Relaxed crystal structures

Zn3FeSe4 (Pmm2), relaxed in r2SCAN:
{"group": "Pmm2", "cell": {"a": 3.983, "b": 7.982, "c": 5.725}, "sites": [["Fe", "1a", 0, 0, 0], ["Zn", "1b", 0, 0.5, -0.005], ["Zn", "2h", 0.5, 0.2519, 0.4969], ["Se", "1c", 0.5, 0, 0.2498], ["Se", "1d", 0.5, 0.5, 0.2442], ["Se", "2g", 0, 0.2491, 0.7463]]}

FeGa3As4 (P-4m2), relaxed in r2SCAN:
{"group": "P-4m2", "cell": {"a": 3.981, "c": 11.321}, "sites": [["Fe", "1a", 0, 0, 0], ["Ga", "2f", 0.5, 0.5, 0.248], ["Ga", "1d", 0, 0, 0.5], ["As", "2g", 0, 0.5, 0.1209], ["As", "2g", 0, 0.5, 0.6258]]}

Hg3FeS4 (Pmm2), relaxed in r2SCAN:
{"group": "Pmm2", "cell": {"a": 4.08, "b": 8.219, "c": 5.75}, "sites": [["Fe", "1a", 0, 0, 0], ["Hg", "1b", 0, 0.5, -0.0219], ["Hg", "2h", 0.5, 0.24, 0.4915], ["S", "1c", 0.5, 0, 0.2], ["S", "1d", 0.5, 0.5, 0.254], ["S", "2g", 0, 0.2289, 0.7623]]}

FeGa3N4 (Pmm2), relaxed in r2SCAN:
{"group": "Pmm2", "cell": {"a": 3.174, "b": 6.39, "c": 4.511}, "sites": [["Fe", "1a", 0, 0, 0], ["Ga", "1b", 0, 0.5, -0.0042], ["Ga", "2h", 0.5, 0.2512, 0.4969], ["N", "1c", 0.5, 0, 0.2466], ["N", "1d", 0.5, 0.5, 0.2452], ["N", "2g", 0, 0.2513, 0.7458]]}

Tl3FeS4 (C2), relaxed in r2SCAN:
{"group": "C2", "cell": {"a": 10.162, "b": 7.898, "c": 6.539, "beta": 129.3}, "sites": [["Tl", "2a", 0, 0, 0], ["Tl", "2a", 0, 0.4856, 0], ["Tl", "2b", 0, 0.949, 0.5], ["Fe", "2b", 0, 0.4654, 0.5], ["S", "4c", 0.1615, 0.3126, 0.885], ["S", "4c", 0.1627, 0.6333, 0.4479]]}

Cd3FeSe4 (Pmm2), relaxed in r2SCAN:
{"group": "Pmm2", "cell": {"a": 4.27, "b": 8.565, "c": 5.938}, "sites": [["Fe", "1a", 0, 0, 0], ["Cd", "1b", 0, 0.5, -0.0079], ["Cd", "2h", 0.5, 0.2402, 0.4957], ["Se", "1c", 0.5, 0, 0.21], ["Se", "1d", 0.5, 0.5, 0.256], ["Se", "2g", 0, 0.2352, 0.76]]}
